Relaxed structures from a DFT study of interstitial H near the interface of amorphous HfO2 on amorphous In2O3

They can include metastable forms and reference structures, such as a clean host or a free molecule. Learned potentials proposed many of the starting structures, and made any amorphous part.

A periodic cell (HHf40In52O158, charge +1), relaxed in r2SCAN:
251
Lattice="11 0 0 0 11 0 0 0 26.2338" pbc="T T T"
O 10.875 9.498 -0.002
Hf 7.718 8.169 0.168
Hf 5.822 5.256 0.324
O 9.57 7.155 0.256
O 10.998 4.57 0.416
O 5.838 9.27 0.445
In 1.899 5.603 0.487
O 4.111 6.261 0.507
O 1.018 0.88 0.55
In 9.789 0.22 0.668
O 7.693 0.862 0.737
O 2.71 3.633 1.002
O 2.713 9.78 1.061
In 3.94 8.171 1.216
In 5.701 0.252 1.437
In 0.718 2.901 1.415
O 3.772 1.256 1.62
O 8.669 9.348 1.642
O 7.073 6.719 1.663
In 10.825 8.273 1.837
O 9.846 1.977 1.94
H 7.801 6.048 1.984
O 1.788 7.28 1.959
In 7.884 2.925 2.09
O 5.638 4.54 2.186
In 2.082 0.186 2.461
O 6.106 1.954 2.643
In 4.202 3.04 2.718
O 8.322 4.872 2.797
O 1.047 4.812 2.9
O 0.239 10.115 3.007
O 1.325 1.981 3.291
O 4.393 7.457 3.299
In 7.559 9.278 3.349
O 5.657 10.201 3.344
In 10.149 5.322 3.605
In 6.113 6.067 3.584
O 10.196 7.454 3.727
In 2.371 6.415 3.764
In 10.228 1.512 3.981
O 8.206 2.178 4.152
O 3.548 4.549 4.175
O 7.217 7.616 4.425
O 2.687 10.569 4.493
In 6.338 0.999 4.609
O 4.335 2.028 4.673
In 1.6 3.623 4.66
O 10.459 3.475 4.806
In 4.281 9.074 4.791
O 7.995 10.566 4.898
In 0.796 9.553 4.982
O 2.308 8.037 5.185
O 6.387 5.053 5.438
O 1.31 5.603 5.573
In 8.973 7.525 5.615
O 10.73 0.466 5.674
In 8.267 3.635 5.657
O 9.226 5.507 5.657
In 4.783 3.719 5.872
In 3.196 0.861 6.149
O 5.113 10.72 6.183
O 6.649 2.429 6.282
O 1.832 2.551 6.423
O 10.386 8.886 6.436
O 4.647 7.926 6.578
In 9.013 10.535 6.68
In 10.782 4.948 6.995
In 2.64 6.742 6.966
In 6.014 6.354 7.209
O 7.605 7.9 7.164
O 4.179 5.214 7.264
O 9.622 3.123 7.432
In 0.338 1.588 7.529
O 4.185 2.331 7.502
O 1.886 10.894 7.619
In 5.983 1.361 7.92
In 5.722 9.342 7.867
O 1.573 5.016 8.131
O 7.41 10.766 8.072
O 10.1 6.462 8.283
O 10.132 0.111 8.394
O 1.71 7.702 8.54
In 2.959 3.612 8.586
O 7.291 5.139 8.592
In 0.402 9.288 8.579
O 4.702 10.937 9.032
In 8.299 7.176 9.069
O 5.94 7.647 9.087
O 1.494 2.161 9.365
In 8.707 3.498 9.362
In 2.663 0.349 9.619
O 6.624 2.372 9.637
In 0.714 6.071 9.7
O 9.579 8.867 9.674
O 10.457 4.371 9.991
In 8.621 10.806 9.998
O 4.051 4.198 10.2
In 6.043 4.472 10.192
O 1.355 9.976 10.441
O 9.33 1.804 10.633
O 6.678 9.997 10.84
In 5.573 0.803 10.902
In 0.353 2.88 11.098
O 7.931 7.305 11.159
O 3.575 7.437 11.242
In 5.684 8.006 11.157
O 7.84 4.265 11.306
O 3.595 1.147 11.35
O 0.47 7.155 11.434
O 1.678 4.729 11.534
O 5.742 5.906 11.728
In 9.699 8.272 11.797
In 2.003 8.603 11.871
In 3.66 5.43 11.968
O 9.04 10.285 12.055
In 8.281 2.588 12.438
O 6.741 1.181 12.522
O 0.957 1.591 12.746
In 7.671 5.876 12.738
O 10.231 3.682 12.875
In 0.225 5.511 12.935
In 3.031 2.261 13.052
O 4.46 3.712 13.118
O 5.839 8.666 13.189
In 7.205 10.245 13.23
O 0.213 9.049 13.285
In 10.489 10.994 13.333
O 9.504 6.801 13.395
O 3.129 9.086 13.555
O 9.27 1.571 14.022
O 7.205 3.503 14.171
O 1.607 3.934 14.225
O 3.977 6.1 14.16
O 3.65 1.029 14.606
Hf 0.123 2.664 14.609
O 6.717 6.038 14.579
O 0.782 6.445 14.731
Hf 4.529 8.108 14.718
O 8.748 9.309 14.674
Hf 5.402 4.336 14.803
In 2.247 10.446 14.825
O 0.501 0.556 15.145
Hf 10.443 8.037 15.118
O 6.892 0.364 15.152
Hf 2.431 5.522 15.52
Hf 7.934 2.221 15.613
O 9.684 3.655 15.647
O 1.197 8.843 15.717
O 6.183 8.447 15.847
O 3.592 3.875 15.936
O 3.862 9.768 16.083
Hf 4.925 0.636 16.192
O 5.897 2.62 16.258
O 9.234 6.554 16.266
O 3.343 7.196 16.334
Hf 7.151 6.851 16.443
Hf 8.078 10.086 16.481
O 9.13 0.847 16.598
O 0.883 2.461 16.613
O 5.7 5.376 16.709
O 10.05 9.403 16.902
Hf 9.399 4.755 17.283
Hf 0.079 0.77 17.399
O 1.727 5.074 17.369
Hf 2.268 8.536 17.378
O 8.039 3.251 17.469
O 6.246 10.73 17.481
O 3.657 1.185 17.627
Hf 2.564 3.139 17.642
O 7.848 8.383 17.768
O 1.522 10.43 17.872
Hf 6.237 3.998 17.997
O 0.656 7.502 18.135
O 7.651 5.629 18.244
O 4.394 3.452 18.559
O 10.6 4.461 18.798
Hf 9.904 8.626 18.797
O 8.473 10.393 18.834
O 1.489 1.681 18.961
O 10.072 1.561 19.054
Hf 6.568 9.687 19.122
O 3.172 9.055 19.195
Hf 2.918 0.167 19.357
Hf 1.202 5.832 19.362
O 5.838 7.847 19.362
O 2.12 3.9 19.64
O 3.147 6.265 19.571
O 9.07 7.184 19.91
O 4.962 10.743 19.904
Hf 0.228 2.932 20.133
O 6.141 4.461 20.084
Hf 7.152 6.399 20.193
O 10.497 9.891 20.246
Hf 8.938 0.599 20.439
Hf 4.087 3.681 20.522
Hf 4.026 7.676 20.489
O 7.203 1.796 20.615
O 0.522 7.404 20.66
O 3.661 1.71 20.803
O 7.173 10.239 21.078
O 0.276 4.9 21.201
O 1.925 10.754 21.209
O 8.414 5.138 21.311
O 9.57 2.489 21.365
Hf 5.616 0.784 21.525
O 5.483 6.639 21.478
Hf 0.843 9.094 21.709
Hf 9.905 6.52 21.835
Hf 7.444 3.49 21.852
O 1.072 2.457 22.003
O 3.182 4.71 21.99
O 7.792 7.6 22
O 2.796 8.083 22.033
O 5.366 2.86 22.16
O 9.329 0.111 22.391
O 10.021 8.509 22.637
O 4.267 10.894 22.729
Hf 2.466 1.062 22.8
Hf 8.059 9.539 22.877
Hf 1.315 4.422 23.02
O 6.453 4.78 23.241
O 0.673 6.45 23.212
Hf 10.213 1.784 23.305
Hf 6.446 6.802 23.349
O 6.783 0.33 23.55
O 8.197 2.777 23.548
Hf 4.426 4.386 23.621
O 6.181 8.835 23.682
O 0.808 0.589 23.841
O 2.974 2.815 23.817
O 1.17 9.03 23.812
O 9.235 6.265 23.905
O 4.516 6.443 23.877
O 10.752 3.646 24.024
Hf 2.618 7.304 23.973
O 2.507 5.208 24.528
Hf 5.005 10.283 24.515
Hf 10.499 7.838 24.683
O 3.138 0.43 24.821
O 8.617 9.009 24.803
O 3.521 8.877 24.987
O 9.341 1.147 25.059
Hf 7.392 1.734 25.108
In 9.406 4.741 25.342
O 6.838 6.607 25.397
O 5.017 3.759 25.484
Hf 1.715 10.164 25.499
O 5.465 1.002 25.639
O 1.302 7.327 25.612
In 3.53 2.199 25.889
O 7.713 3.708 26.212

A periodic cell (HHf40In52O158, charge +1), relaxed in r2SCAN:
251
Lattice="11 0 0 0 11 0 0 0 26.2338" pbc="T T T"
Hf 7.7 8.097 0.249
O 9.556 7.146 0.305
O 10.995 4.543 0.407
Hf 5.824 5.314 0.369
O 5.793 9.326 0.369
In 1.881 5.593 0.5
O 4.07 6.245 0.549
O 1.003 0.864 0.556
In 9.776 0.201 0.67
O 7.681 0.879 0.742
O 2.715 3.621 1.007
O 2.697 9.765 1.072
In 3.97 8.186 1.184
In 5.679 0.244 1.425
In 0.716 2.884 1.412
O 3.763 1.252 1.62
O 6.846 6.837 1.64
O 8.66 9.37 1.65
In 10.825 8.276 1.842
O 9.841 1.952 1.946
In 7.863 2.855 2.036
O 1.747 7.272 1.969
H 8.289 5.555 2.089
O 5.727 4.502 2.22
In 2.073 0.183 2.462
O 6.092 1.918 2.649
In 4.214 3.051 2.699
O 8.518 4.844 2.716
O 1.093 4.79 2.883
O 0.24 10.105 3.012
O 1.307 1.972 3.299
O 4.358 7.489 3.302
O 5.648 10.194 3.345
In 7.562 9.3 3.361
In 6.095 6.151 3.537
In 10.292 5.372 3.73
In 2.404 6.428 3.75
O 10.182 7.481 3.755
In 10.203 1.542 3.993
O 8.191 2.28 4.125
O 3.561 4.571 4.164
O 7.222 7.648 4.45
O 2.678 10.58 4.508
In 6.322 1.017 4.607
O 4.314 2.054 4.667
In 1.635 3.606 4.654
O 10.482 3.491 4.834
In 4.271 9.098 4.795
O 8.015 10.641 4.87
In 0.787 9.561 4.984
O 2.296 8.038 5.193
O 6.391 5.088 5.396
O 1.257 5.606 5.534
In 8.969 7.54 5.641
O 10.72 0.488 5.678
In 8.246 3.659 5.69
O 9.216 5.518 5.667
In 4.795 3.747 5.852
In 3.195 0.878 6.157
O 5.118 10.752 6.184
O 6.64 2.442 6.276
O 1.83 2.57 6.441
O 10.378 8.911 6.445
O 4.644 7.959 6.579
In 9.003 10.559 6.678
In 10.776 4.929 7.012
In 2.621 6.756 6.956
O 4.171 5.24 7.234
In 6.006 6.377 7.192
O 7.599 7.921 7.178
O 9.599 3.119 7.433
In 0.336 1.589 7.534
O 4.19 2.359 7.489
O 1.882 10.907 7.623
In 5.974 1.373 7.918
In 5.716 9.357 7.881
O 1.58 5.039 8.112
O 7.404 10.782 8.067
O 10.094 6.467 8.275
O 10.124 0.12 8.399
O 1.701 7.713 8.537
In 2.952 3.62 8.575
O 7.283 5.145 8.575
In 0.391 9.297 8.584
O 4.692 10.953 9.029
In 8.292 7.177 9.073
O 5.927 7.648 9.087
O 1.493 2.171 9.364
In 8.696 3.493 9.369
In 2.655 0.357 9.628
O 6.618 2.382 9.635
In 0.713 6.077 9.698
O 9.572 8.871 9.676
O 10.467 4.36 9.953
In 8.613 10.809 10.002
O 4.045 4.218 10.184
In 6.037 4.487 10.182
O 1.349 9.98 10.445
O 9.324 1.807 10.638
O 6.669 10.002 10.823
In 5.568 0.809 10.903
In 0.349 2.887 11.1
O 7.924 7.307 11.159
O 3.566 7.44 11.242
In 5.675 8.01 11.156
O 7.837 4.271 11.301
O 3.592 1.156 11.353
O 0.46 7.158 11.431
O 1.668 4.739 11.525
O 5.737 5.91 11.726
In 9.691 8.275 11.802
In 1.995 8.605 11.876
In 3.655 5.431 11.968
O 9.032 10.286 12.057
In 8.276 2.594 12.442
O 6.741 1.18 12.52
O 0.953 1.593 12.744
In 7.663 5.88 12.741
O 10.227 3.687 12.869
In 0.222 5.517 12.939
In 3.027 2.263 13.062
O 4.459 3.714 13.114
O 5.837 8.67 13.185
In 7.202 10.248 13.239
O 0.21 9.048 13.284
In 10.483 10.993 13.338
O 9.497 6.802 13.396
O 3.128 9.089 13.555
O 9.269 1.575 14.022
O 7.203 3.502 14.172
O 1.605 3.933 14.219
O 3.971 6.1 14.157
O 3.651 1.029 14.61
Hf 0.121 2.664 14.611
O 6.707 6.037 14.579
O 0.777 6.443 14.737
Hf 4.527 8.107 14.72
O 8.751 9.315 14.673
Hf 5.399 4.334 14.806
In 2.247 10.447 14.829
O 0.501 0.557 15.143
Hf 10.44 8.038 15.126
O 6.893 0.363 15.155
Hf 2.429 5.52 15.522
Hf 7.934 2.219 15.618
O 9.683 3.654 15.649
O 1.197 8.843 15.716
O 6.185 8.446 15.842
O 3.591 3.872 15.934
O 3.864 9.765 16.082
Hf 4.927 0.632 16.199
O 5.898 2.618 16.26
O 9.227 6.55 16.265
O 3.342 7.195 16.332
Hf 7.147 6.849 16.449
Hf 8.079 10.083 16.486
O 9.132 0.844 16.598
O 0.886 2.46 16.611
O 5.699 5.371 16.711
O 10.046 9.388 16.902
Hf 9.396 4.753 17.287
Hf 0.081 0.773 17.404
O 1.731 5.07 17.371
Hf 2.264 8.531 17.381
O 8.039 3.246 17.472
O 6.249 10.728 17.487
O 3.659 1.181 17.632
Hf 2.567 3.137 17.649
O 7.843 8.38 17.766
O 1.516 10.426 17.874
Hf 6.237 3.995 18.001
O 0.653 7.494 18.13
O 7.648 5.626 18.249
O 4.396 3.449 18.564
O 10.602 4.453 18.794
Hf 9.907 8.62 18.806
O 8.479 10.384 18.834
O 1.491 1.68 18.959
O 10.073 1.553 19.058
Hf 6.572 9.678 19.127
O 3.171 9.055 19.19
Hf 2.918 0.16 19.363
Hf 1.202 5.826 19.363
O 5.839 7.84 19.362
O 2.126 3.896 19.644
O 3.14 6.275 19.568
O 9.058 7.188 19.914
O 4.963 10.728 19.911
Hf 0.23 2.925 20.137
O 6.144 4.449 20.092
Hf 7.147 6.391 20.208
O 10.496 9.887 20.255
Hf 8.943 0.583 20.448
Hf 4.095 3.666 20.533
Hf 4.023 7.68 20.492
O 7.209 1.784 20.623
O 0.509 7.402 20.652
O 3.664 1.698 20.805
O 7.18 10.227 21.081
O 0.278 4.889 21.196
O 1.926 10.743 21.212
O 8.428 5.12 21.299
O 9.579 2.469 21.375
Hf 5.622 0.766 21.534
O 5.473 6.64 21.476
Hf 0.842 9.084 21.718
Hf 9.908 6.508 21.839
Hf 7.446 3.482 21.852
O 1.086 2.445 21.998
O 3.194 4.702 21.995
O 7.796 7.571 22.016
O 2.788 8.082 22.035
O 5.374 2.837 22.169
O 9.329 0.095 22.402
O 10.017 8.495 22.646
O 4.269 10.894 22.74
Hf 2.478 1.052 22.803
Hf 8.059 9.521 22.899
Hf 1.327 4.413 23.013
O 6.445 4.785 23.209
O 0.694 6.44 23.187
Hf 10.225 1.762 23.306
Hf 6.423 6.809 23.354
O 6.795 0.32 23.562
O 8.209 2.799 23.564
Hf 4.434 4.382 23.642
O 6.145 8.839 23.637
O 0.817 0.574 23.842
O 2.988 2.803 23.818
O 1.155 9.015 23.822
O 9.275 6.236 23.917
O 4.503 6.441 23.893
O 10.776 3.618 24.02
Hf 2.595 7.289 23.976
O 2.501 5.193 24.533
Hf 5.004 10.268 24.541
Hf 10.473 7.833 24.698
O 3.138 0.419 24.837
O 8.576 8.957 24.81
O 3.501 8.863 24.999
O 9.339 1.129 25.059
Hf 7.392 1.723 25.091
In 9.413 4.685 25.312
O 6.867 6.57 25.371
O 5.024 3.793 25.507
Hf 1.708 10.157 25.502
O 5.462 1.029 25.627
O 1.274 7.302 25.613
In 3.547 2.207 25.883
O 7.73 3.7 26.23
O 10.861 9.487 26.229

A periodic cell (HHf40In52O158, net moment 1 μB), relaxed in r2SCAN:
251
Lattice="11 0 0 0 11 0 0 0 26.2338" pbc="T T T"
Hf 5.391 5.651 0.206
O 9.504 7.168 0.246
Hf 7.703 8.186 0.187
O 5.845 9.554 0.222
O 3.723 6.629 0.443
O 10.905 4.558 0.466
In 9.839 0.21 0.596
O 1.046 0.836 0.569
In 1.71 5.713 0.653
O 7.757 0.921 0.75
O 2.655 3.706 0.933
O 2.725 9.668 1.125
In 5.758 0.468 1.334
In 0.729 2.888 1.437
In 4.316 8.38 1.44
O 3.781 1.23 1.54
O 6.392 7.338 1.62
O 8.687 9.381 1.625
In 8.069 2.918 1.927
H 5.792 3.503 1.911
In 10.697 8.355 1.898
O 9.947 1.875 1.972
O 5.304 4.832 2.033
O 5.982 2.519 2.141
O 1.439 7.25 2.152
In 2.086 0.145 2.458
In 3.784 3.012 2.753
O 0.942 4.756 2.916
O 8.158 4.81 2.889
O 0.149 10.238 3.131
O 1.728 2.099 3.208
O 5.78 10.378 3.164
In 7.526 9.202 3.308
In 6.387 6.007 3.403
O 4.218 7.535 3.413
In 10.055 5.349 3.531
O 9.887 7.469 3.677
In 2.305 6.415 3.845
O 7.953 2.04 3.916
In 9.91 1.149 3.965
O 3.385 4.493 4.251
O 7.074 7.637 4.498
O 2.686 10.534 4.499
O 4.457 1.972 4.584
O 10.247 3.235 4.565
In 6.327 0.87 4.678
In 1.36 3.58 4.713
O 8.17 10.536 4.816
In 4.184 8.978 4.941
In 0.803 9.611 5.109
O 2.209 8.009 5.338
O 6.401 5 5.365
In 8.253 3.569 5.472
O 9.244 5.45 5.619
O 1.158 5.564 5.593
In 8.919 7.49 5.619
O 10.711 0.461 5.737
In 4.777 3.712 5.775
In 3.207 0.864 6.112
O 5.122 10.616 6.128
O 6.745 2.336 6.269
O 1.824 2.524 6.43
O 10.364 8.83 6.483
O 4.593 7.873 6.719
In 9.002 10.462 6.735
In 2.605 6.684 7.042
In 10.704 4.973 7.101
O 4.18 5.157 7.239
In 6.019 6.297 7.164
O 7.582 7.867 7.183
O 4.224 2.31 7.419
O 9.647 3.098 7.4
In 0.326 1.568 7.556
O 1.897 10.859 7.586
In 6.013 1.368 7.933
In 5.716 9.295 7.935
O 7.396 10.729 8.087
O 1.579 5.003 8.15
O 10.14 0.069 8.436
O 10.091 6.491 8.368
In 2.985 3.58 8.534
O 7.294 5.114 8.589
O 1.715 7.67 8.634
In 0.37 9.224 8.62
O 4.709 10.934 9.012
In 8.256 7.156 9.115
O 5.975 7.596 9.146
In 8.701 3.452 9.333
O 1.526 2.135 9.364
In 2.66 0.306 9.599
O 6.63 2.355 9.657
O 9.55 8.841 9.724
In 0.739 6.032 9.762
O 10.473 4.317 9.93
In 8.622 10.782 10.027
O 4.054 4.161 10.185
In 6.048 4.465 10.19
O 1.345 9.961 10.467
O 9.34 1.78 10.641
In 5.578 0.775 10.905
O 6.677 9.973 10.855
In 0.364 2.864 11.087
O 7.924 7.281 11.222
In 5.694 7.968 11.204
O 7.86 4.247 11.295
O 3.584 7.405 11.274
O 3.598 1.078 11.354
O 1.67 4.723 11.53
O 0.471 7.14 11.482
O 5.745 5.857 11.761
In 9.695 8.247 11.839
In 2.012 8.584 11.883
In 3.663 5.388 11.967
O 9.042 10.267 12.089
In 8.29 2.568 12.428
O 6.743 1.167 12.529
O 0.977 1.588 12.748
In 7.695 5.821 12.762
O 10.243 3.668 12.865
In 3.059 2.204 13.04
In 0.241 5.495 12.976
O 4.455 3.68 13.127
O 5.841 8.66 13.218
O 0.219 9.042 13.318
In 7.211 10.233 13.25
In 10.521 10.996 13.316
O 9.518 6.771 13.433
O 3.133 9.059 13.574
O 9.288 1.564 14.02
O 7.223 3.505 14.163
O 1.6 3.949 14.236
O 3.997 6.074 14.177
O 3.668 1 14.614
Hf 0.139 2.655 14.611
O 6.729 6.03 14.589
Hf 4.539 8.085 14.737
O 8.742 9.269 14.704
Hf 5.408 4.327 14.806
O 0.804 6.446 14.761
In 2.26 10.42 14.846
O 0.52 0.544 15.142
Hf 10.463 8.033 15.141
O 6.915 0.356 15.159
Hf 2.447 5.511 15.536
Hf 7.955 2.216 15.609
O 9.703 3.653 15.646
O 1.223 8.825 15.75
O 3.606 3.854 15.934
O 6.178 8.426 15.874
O 3.879 9.752 16.105
Hf 4.944 0.624 16.202
O 5.918 2.612 16.251
O 9.26 6.547 16.284
Hf 7.172 6.841 16.446
O 3.365 7.18 16.354
Hf 8.101 10.083 16.495
O 9.156 0.844 16.59
O 0.909 2.447 16.608
O 5.716 5.364 16.711
O 10.078 9.402 16.91
Hf 9.42 4.748 17.289
Hf 0.109 0.752 17.394
O 1.761 5.061 17.384
Hf 2.307 8.524 17.409
O 8.06 3.241 17.466
O 6.268 10.723 17.485
O 3.683 1.175 17.633
Hf 2.591 3.12 17.646
O 7.858 8.372 17.774
O 1.558 10.417 17.881
Hf 6.262 3.992 17.998
O 7.67 5.621 18.245
O 0.686 7.492 18.15
O 4.422 3.445 18.552
O 10.632 4.451 18.79
Hf 9.941 8.621 18.805
O 8.5 10.382 18.815
O 10.105 1.554 19.028
O 1.518 1.667 18.957
Hf 6.588 9.669 19.122
O 3.182 9.027 19.249
Hf 2.943 0.148 19.38
Hf 1.235 5.827 19.375
O 5.849 7.835 19.408
O 2.152 3.887 19.638
O 3.18 6.257 19.597
O 9.108 7.163 19.886
O 4.985 10.728 19.898
Hf 0.264 2.924 20.122
O 6.16 4.471 20.08
Hf 7.172 6.402 20.205
O 10.531 9.882 20.244
Hf 8.966 0.596 20.413
Hf 4.111 3.667 20.517
O 7.229 1.79 20.567
Hf 4.05 7.648 20.561
O 0.562 7.407 20.679
O 3.679 1.702 20.789
O 7.206 10.237 21.045
O 0.313 4.909 21.178
O 1.955 10.737 21.222
O 9.608 2.486 21.322
O 8.449 5.135 21.294
Hf 5.649 0.77 21.523
O 5.515 6.625 21.56
Hf 0.884 9.083 21.745
Hf 7.477 3.477 21.801
Hf 9.925 6.531 21.825
O 1.106 2.459 21.997
O 3.228 4.726 21.975
O 7.831 7.612 21.952
O 5.404 2.846 22.131
O 2.822 8.012 22.115
O 9.36 0.117 22.356
O 10.04 8.527 22.636
O 4.282 10.913 22.712
Hf 2.509 1.062 22.815
Hf 8.068 9.559 22.862
Hf 1.338 4.452 23.014
O 6.513 4.746 23.213
O 0.597 6.425 23.248
Hf 10.268 1.78 23.265
Hf 6.608 6.763 23.389
O 6.813 0.295 23.477
O 8.248 2.732 23.463
Hf 4.481 4.39 23.594
O 6.199 8.795 23.65
O 0.85 0.578 23.824
O 3.038 2.818 23.799
O 1.182 9.006 23.846
O 9.116 6.308 23.859
O 10.774 3.653 24.005
O 4.672 6.394 24.111
Hf 2.668 7.296 24.097
O 2.535 5.223 24.471
Hf 5.068 10.299 24.521
Hf 10.477 7.877 24.681
O 8.601 9.046 24.792
O 3.176 0.444 24.86
O 3.544 8.937 24.931
O 9.39 1.084 24.993
Hf 7.479 1.767 25.059
In 9.413 4.788 25.285
O 5.524 1.167 25.505
O 4.977 3.924 25.518
O 6.93 6.557 25.455
Hf 1.798 10.127 25.538
O 1.239 7.312 25.616
In 3.584 2.268 25.86
O 7.936 3.554 26.099
O 10.902 9.482 26.231

A periodic cell (HHf40In52O158, net moment 1 μB), relaxed in r2SCAN:
251
Lattice="11 0 0 0 11 0 0 0 26.2338" pbc="T T T"
Hf 5.324 5.622 0.088
O 9.494 7.207 0.243
Hf 7.717 8.261 0.192
O 5.841 9.593 0.188
O 10.907 4.568 0.435
O 3.721 6.667 0.469
In 9.829 0.234 0.585
O 1.04 0.834 0.568
O 7.714 0.992 0.746
In 1.699 5.729 0.652
O 2.662 3.712 0.941
O 2.717 9.627 1.132
In 5.744 0.501 1.331
In 0.712 2.898 1.443
O 3.751 1.186 1.517
In 4.375 8.411 1.457
O 8.727 9.497 1.6
O 6.537 7.626 1.807
In 8.016 2.937 1.899
H 5.762 3.653 1.914
O 5.448 4.986 1.943
In 10.679 8.39 1.902
O 9.925 1.894 1.963
O 5.873 2.628 2.104
O 1.369 7.211 2.184
In 2.069 0.116 2.457
In 3.754 2.937 2.76
O 0.901 4.711 2.901
O 8.13 4.752 3.045
O 0.161 10.222 3.142
O 5.767 10.388 3.143
O 1.715 2.075 3.205
In 7.508 9.165 3.263
In 6.363 6.108 3.425
O 4.229 7.508 3.416
In 10.062 5.395 3.538
O 9.754 7.495 3.626
O 7.891 2.002 3.831
In 2.316 6.396 3.841
In 9.858 1.134 3.956
O 3.38 4.476 4.202
O 2.702 10.52 4.501
O 4.449 1.953 4.59
O 10.202 3.213 4.581
O 7.009 7.704 4.598
In 6.32 0.836 4.681
In 1.321 3.554 4.704
O 8.183 10.53 4.787
In 4.199 8.961 4.95
In 0.819 9.627 5.131
In 8.155 3.649 5.27
O 2.208 7.995 5.33
O 6.345 5.042 5.353
O 1.127 5.55 5.553
O 9.224 5.475 5.612
In 8.883 7.515 5.635
O 10.712 0.47 5.724
In 4.753 3.716 5.756
In 3.215 0.858 6.118
O 5.132 10.61 6.13
O 6.758 2.366 6.219
O 1.836 2.523 6.42
O 10.359 8.832 6.473
O 4.573 7.885 6.745
In 9.005 10.478 6.719
In 2.586 6.689 7.041
In 10.674 4.958 7.077
O 4.152 5.162 7.221
In 5.996 6.311 7.18
O 7.572 7.889 7.223
O 4.235 2.323 7.409
O 9.707 3.085 7.46
In 0.323 1.578 7.554
O 1.897 10.858 7.577
In 6.038 1.402 7.904
In 5.727 9.306 7.949
O 1.554 5.003 8.132
O 7.402 10.755 8.073
O 10.145 0.06 8.431
O 10.075 6.48 8.352
In 2.977 3.59 8.518
O 7.283 5.123 8.589
O 1.7 7.673 8.633
In 0.362 9.229 8.623
O 4.713 10.96 8.991
In 8.251 7.148 9.124
O 5.949 7.594 9.154
In 8.711 3.462 9.332
O 1.529 2.143 9.361
In 2.662 0.312 9.591
O 6.638 2.364 9.645
In 0.72 6.036 9.748
O 9.548 8.837 9.728
O 10.447 4.356 10.002
In 8.624 10.784 10.018
O 4.049 4.168 10.169
In 6.044 4.465 10.187
O 1.346 9.968 10.463
O 9.346 1.78 10.642
O 6.673 9.972 10.833
In 5.581 0.78 10.88
In 0.365 2.867 11.084
O 7.914 7.283 11.226
In 5.685 7.967 11.206
O 3.601 1.074 11.347
O 7.849 4.245 11.295
O 3.577 7.407 11.276
O 1.672 4.717 11.532
O 0.467 7.141 11.476
O 5.738 5.855 11.763
In 9.688 8.248 11.838
In 2.005 8.585 11.876
In 3.657 5.388 11.958
O 9.032 10.268 12.085
In 8.286 2.566 12.421
O 6.736 1.169 12.514
O 0.973 1.589 12.744
In 7.691 5.816 12.759
O 10.235 3.666 12.873
In 3.056 2.199 13.028
In 0.233 5.493 12.962
O 4.445 3.68 13.122
O 5.828 8.67 13.215
In 7.201 10.239 13.241
In 10.516 0.003 13.302
O 0.209 9.047 13.313
O 9.512 6.771 13.429
O 3.119 9.059 13.573
O 9.276 1.561 14.015
O 7.212 3.508 14.155
O 1.588 3.952 14.237
O 3.991 6.075 14.176
O 3.655 0.999 14.607
Hf 0.127 2.659 14.604
O 6.726 6.033 14.584
O 0.796 6.451 14.747
Hf 4.526 8.087 14.733
O 8.726 9.263 14.701
Hf 5.396 4.331 14.797
In 2.245 10.42 14.844
O 0.507 0.544 15.137
Hf 10.452 8.032 15.13
O 6.902 0.36 15.151
Hf 2.435 5.514 15.527
Hf 7.943 2.22 15.601
O 9.69 3.655 15.642
O 1.209 8.823 15.748
O 3.594 3.856 15.927
O 6.163 8.428 15.874
O 3.864 9.755 16.104
Hf 4.931 0.629 16.193
O 5.906 2.616 16.244
O 9.253 6.553 16.282
Hf 7.162 6.844 16.438
O 3.353 7.182 16.35
Hf 8.087 10.087 16.485
O 9.139 0.848 16.584
O 0.891 2.448 16.605
O 5.704 5.37 16.703
O 10.067 9.416 16.906
Hf 9.409 4.752 17.282
Hf 0.093 0.748 17.385
O 1.745 5.066 17.375
Hf 2.295 8.524 17.405
O 8.047 3.246 17.46
O 6.253 10.725 17.475
O 3.667 1.18 17.623
Hf 2.573 3.121 17.629
O 7.846 8.375 17.77
O 1.549 10.418 17.872
Hf 6.25 3.999 17.989
O 7.658 5.627 18.239
O 0.672 7.497 18.156
O 4.407 3.453 18.534
O 10.616 4.458 18.786
Hf 9.92 8.625 18.793
O 8.481 10.388 18.808
O 10.087 1.556 19.018
O 1.5 1.665 18.95
Hf 6.571 9.672 19.111
O 3.166 9.022 19.252
Hf 2.927 0.15 19.367
Hf 1.22 5.83 19.371
O 5.834 7.836 19.41
O 2.132 3.886 19.623
O 3.172 6.247 19.597
O 9.098 7.164 19.881
O 4.967 10.733 19.883
Hf 0.246 2.925 20.11
O 6.141 4.483 20.071
Hf 7.159 6.409 20.2
O 10.514 9.882 20.235
Hf 8.941 0.606 20.399
Hf 4.084 3.676 20.49
O 7.205 1.802 20.552
Hf 4.039 7.642 20.56
O 0.553 7.403 20.689
O 3.667 1.711 20.77
O 7.183 10.248 21.034
O 0.299 4.913 21.175
O 1.94 10.74 21.209
O 9.583 2.497 21.309
O 8.432 5.144 21.294
Hf 5.624 0.779 21.504
O 5.509 6.629 21.576
Hf 0.868 9.089 21.735
Hf 7.461 3.485 21.789
Hf 9.905 6.541 21.824
O 7.82 7.622 21.943
O 1.081 2.461 21.985
O 3.2 4.733 21.955
O 5.381 2.866 22.118
O 2.809 8.003 22.112
O 9.339 0.126 22.34
O 10.027 8.535 22.632
O 4.262 10.923 22.695
Hf 2.479 1.06 22.805
Hf 8.05 9.571 22.85
Hf 1.315 4.452 23.008
O 6.509 4.751 23.228
Hf 10.243 1.78 23.253
O 0.541 6.414 23.272
O 8.228 2.742 23.45
Hf 6.625 6.767 23.401
O 6.793 0.309 23.464
Hf 4.463 4.379 23.543
O 6.194 8.799 23.64
O 0.819 0.579 23.806
O 3.004 2.822 23.78
O 1.178 9.006 23.834
O 9.042 6.331 23.865
O 10.749 3.653 23.991
O 4.672 6.375 24.124
Hf 2.662 7.305 24.091
O 2.523 5.232 24.457
Hf 5.057 10.31 24.504
Hf 10.467 7.9 24.68
O 3.149 0.438 24.844
O 8.607 9.093 24.78
O 3.547 8.935 24.914
O 9.355 1.101 24.989
Hf 7.443 1.791 25.043
In 9.409 4.794 25.263
O 5.494 1.179 25.486
O 4.942 3.885 25.463
O 6.87 6.638 25.522
Hf 1.801 10.104 25.55
O 1.243 7.335 25.614
In 3.543 2.257 25.849
O 7.908 3.595 26.082
O 10.902 9.495 26.21
